Orthorhombic MgCuPBr from first principles

MgCuPBr was derived from MgCuPI (Pmm2; itself a randomly generated crystal) by replacing I by Br.

How was it computed?
Structure relaxed by PBE in the program Quantum ESPRESSO. Relaxed separately: PBEsol (VASP).

Computing times, on virtual CPUs of a shared server
Method | k-points | One run
PBE (Quantum ESPRESSO) | 10×9×6 | 1.9 min on 4 CPUs
PBEsol (VASP) | 10×9×6 | not given
r2SCAN (VASP) | 10×9×6 | not given
One run is the wall time to compute the 4-atom cell from scratch, at fixed geometry with those k-points, plus any analysis of its bands, orbitals and charges, which differs between methods.

The density of states is a broadened average over interpolated bands, and can be 20% or more from the value at the Fermi level itself. The formation energy's elemental references include the Br2 molecule and orthorhombic P. The Fermi velocity is from interpolated bands, which at times puts it 10 to 20% too low.

Where are the atoms?
data_MgCuPBr
_symmetry_space_group_name_H-M 'Pmm2'
_symmetry_Int_Tables_number 25
_cell_length_a 3.569
_cell_length_b 4.306
_cell_length_c 6.296
_cell_angle_alpha 90
_cell_angle_beta 90
_cell_angle_gamma 90
loop_
_atom_site_label
_atom_site_fract_x
_atom_site_fract_y
_atom_site_fract_z
Mg1 0.5 0.5 0.1136
P1 0.5 0 0.3142
Cu1 0 0 0.5262
Br1 0 0.5 0.8098

What does the calculation predict?
Method | Formation energy (eV/atom) | Volume per atom (Å³) | Density of states at E_F (states/eV per atom) | Mean Fermi velocity (10⁵ m/s)
PBE | −0.443 | 24.19 | 0.30 | 4.1
PBEsol | −0.413 | 22.71 | 0.28 | 4.3

It has no band gap in PBE, and the states at the Fermi level are mainly P p and Cu d. The machine-learned potential SevenNet-l3i5 has no result, as it relaxes the parent to another structure.